Relaxed structures from a DFT study of a free-standing 0.92 nm diameter [100] nanowire of Al3Sc (Pm-3m); 16 atoms per repeat

They can include metastable forms, forms that only their symmetry keeps from distorting, and reference structures, such as a clean host or a free molecule. Many lattices were held, and may come from another functional.

A wire (12 Al and 4 Sc atoms), relaxed in PBEsol:
16
Lattice="4.0866 0 0 0 19.4 0 0 -9.7 16.8009" pbc="T F F"
Al 2.043 4.055 4.378
Al 0 5.797 4.352
Sc 0 3.776 6.401
Al 2.043 5.892 6.353
Sc 0 7.828 6.393
Al 2.043 1.793 6.717
Al 0 1.693 8.4
Al 2.043 3.948 8.4
Al 0 5.853 8.4
Al 2.043 7.825 8.4
Al 2.043 1.793 10.084
Sc 0 3.776 10.399
Al 2.043 5.892 10.448
Sc 0 7.828 10.408
Al 2.043 4.055 12.423
Al 0 5.797 12.449

A wire (12 Al and 4 Sc atoms), relaxed in r2SCAN:
16
Lattice="4.0866 0 0 0 19.4 0 0 -9.7 16.8009" pbc="T F F"
Al 2.043 4.19 4.282
Al 0 5.863 4.348
Sc 0 3.73 6.334
Al 2.043 5.87 6.361
Sc 0 7.848 6.412
Al 2.043 1.725 6.763
Al 0 1.661 8.401
Al 2.043 3.915 8.4
Al 0 5.81 8.4
Al 2.043 7.764 8.4
Al 2.043 1.725 10.038
Al 2.043 5.87 10.44
Sc 0 7.848 10.389
Sc 0 3.73 10.467
Al 2.043 4.189 12.518
Al 0 5.863 12.453
